Relaxed surfaces of Li2HgO2 (I4/mmm)

Miller indices refer to the conventional cell with roughly a = 3.0 Å, c = 12.6 Å. A slab's termination, or an adsorbate's site, needn't be the most stable one. Unless it was free, the lattice is the bulk crystal's, which may come from another functional.

A (110) slab (6 Hg, 12 Li and 12 O atoms), relaxed in r2SCAN+rVV10:
30
Lattice="4.2532 0 0 -2.1266 6.2667 0 0 0 24.7731" pbc="T T F"
Hg 0 0 6.914
O 0 1.968 7.052
O 2.127 4.298 7.052
Li 2.127 2.411 7.216
Li 0 3.856 7.216
Hg 2.127 0 9.155
O 2.127 1.989 9.205
Li 0 2.327 9.246
Li 2.127 3.94 9.246
O 0 4.278 9.205
Hg 0 0 11.316
O 0 1.982 11.323
Li 2.127 2.352 11.326
Li 0 3.914 11.326
O 2.127 4.285 11.323
O 2.127 1.982 13.45
Li 0 2.352 13.447
Li 2.127 3.914 13.447
O 0 4.285 13.45
Hg 2.127 0 13.457
Li 2.127 2.327 15.527
Li 0 3.94 15.527
Hg 0 0 15.618
O 0 1.989 15.568
O 2.127 4.278 15.568
Li 0 2.411 17.557
Li 2.127 3.856 17.557
O 2.127 1.968 17.721
O 0 4.298 17.721
Hg 2.127 0 17.86

A (211) slab (8 Hg, 16 Li and 16 O atoms), relaxed in r2SCAN+rVV10 with the first 16 atoms held:
40
Lattice="6.6177 0 0 -2.0502 6.4048 0 0 0 24.3353" pbc="T T F"
Hg 4.568 4.993 10.162
O -0.174 5.593 10.373
Li 1.651 6.177 10.579
Li 1.55 1.202 11.082
O 3.375 1.786 11.288
Hg 5.251 2.387 11.499
O 0.51 2.988 11.71
Li 2.335 3.572 11.916
Li 0.183 5.001 12.419
O 2.008 5.585 12.625
Hg 3.884 6.186 12.836
O 1.193 0.382 13.048
Li 3.018 0.966 13.253
Li 0.866 2.396 13.757
O 2.691 2.98 13.962
Hg 4.568 3.58 14.174
Li 1.681 2.999 7.237
O 3.4 3.625 7.376
Hg 5.307 4.028 7.388
O 0.586 4.499 7.718
Li 2.374 5.063 8.17
Li 0.311 6.366 8.471
Hg 6.052 1.165 8.575
O 1.355 1.657 8.578
O 4.178 0.568 8.707
Li 3.126 2.349 9.153
Li 0.834 3.917 9.819
O 2.67 4.398 10.065
O -0.152 4.175 14.271
Li 1.684 4.656 14.516
Li -0.608 6.224 15.183
O 0.39 1.601 15.629
O 3.212 0.511 15.757
Hg 5.133 1.003 15.761
Li 2.206 2.207 15.864
Li 0.143 3.51 16.165
O 1.931 4.074 16.617
Hg 3.828 4.545 16.947
O -0.883 4.948 16.959
Li 0.837 5.574 17.098

A (110) slab (9 Hg, 18 Li and 18 O atoms), relaxed in r2SCAN+rVV10 with the first 15 atoms held:
45
Lattice="4.2532 0 0 -2.1266 6.2667 0 0 0 31.1529" pbc="T T F"
Hg 2.127 0 13.45
O 2.127 1.981 13.45
Li 0 2.358 13.45
Li 2.127 3.909 13.45
O 0 4.285 13.45
Hg 0 0 15.576
O 0 1.981 15.576
Li 2.127 2.358 15.576
Li 0 3.909 15.576
O 2.127 4.285 15.576
Hg 2.127 0 17.703
O 2.127 1.981 17.703
Li 0 2.358 17.703
Li 2.127 3.909 17.703
O 0 4.285 17.703
Hg 0 0 6.914
O 0 1.968 7.052
O 2.127 4.298 7.052
Li 2.127 2.411 7.216
Li 0 3.856 7.216
Hg 2.127 0 9.155
O 2.127 1.989 9.205
Li 0 2.327 9.246
Li 2.127 3.94 9.246
O 0 4.278 9.205
Hg 0 0 11.316
O 0 1.982 11.323
Li 2.127 2.352 11.326
Li 0 3.914 11.326
O 2.127 4.285 11.323
Hg 0 0 19.837
O 0 1.982 19.83
Li 2.127 2.352 19.827
Li 0 3.914 19.827
O 2.127 4.285 19.83
O 2.127 1.989 21.948
Li 0 2.327 21.907
Li 2.127 3.94 21.907
O 0 4.278 21.948
Hg 2.127 0 21.998
Li 2.127 2.411 23.937
Li 0 3.856 23.937
O 0 1.968 24.101
O 2.127 4.298 24.101
Hg 0 0 24.239
